Relaxed structures: RbGaH4

Shear strain was applied to RbGaH4 between [001] and [110]. The strain is the decrease of the right angle between them, in hundredths of a radian. Indices refer to the conventional cell of the ordered crystal (I-4m2). Only the atoms relaxed in the strained cells.

RbGaH4 (I-4m2), unstable to distortion according to a learned potential, relaxed in PBEsol (GPAW):
{"group": "I-4m2", "cell": {"a": 6.656, "c": 4.362}, "sites": [["Ga", "2b", 0, 0, 0.5], ["H", "8i", 0, 0.1995, 0.7161], ["Rb", "2c", 0, 0.5, 0.25]]}

RbGaH4 (I-4m2), +1.5% shear strain between [001] and [110], relaxed in PBEsol (GPAW):
{"group": "C2", "cell": {"a": 4.362, "b": 9.413, "c": 5.158, "beta": 114.15}, "sites": [["Ga", "2a", 0, 0.5003, 0], ["H", "4c", 0.1186, 0.6004, 0.8002], ["H", "4c", 0.1866, 0.9009, 0.8006], ["Rb", "2b", 0, 0.2471, 0.5]]}

RbGaH4 (I-4m2), +3% shear strain between [001] and [110], relaxed in PBEsol (GPAW):
{"group": "C2", "cell": {"a": 4.362, "b": 9.413, "c": 5.128, "beta": 113.44}, "sites": [["Ga", "2a", 0, 0.5007, 0], ["H", "4c", 0.1224, 0.6013, 0.8014], ["H", "4c", 0.1896, 0.9018, 0.7995], ["Rb", "2b", 0, 0.2432, 0.5]]}

RbGaH4 (I-4m2), +4.5% shear strain between [001] and [110], relaxed in PBEsol (GPAW):
{"group": "C2", "cell": {"a": 4.363, "b": 9.413, "c": 5.099, "beta": 112.73}, "sites": [["Ga", "2a", 0, 0.501, 0], ["H", "4c", 0.1257, 0.6021, 0.8021], ["H", "4c", 0.1925, 0.9026, 0.7985], ["Rb", "2b", 0, 0.2395, 0.5]]}
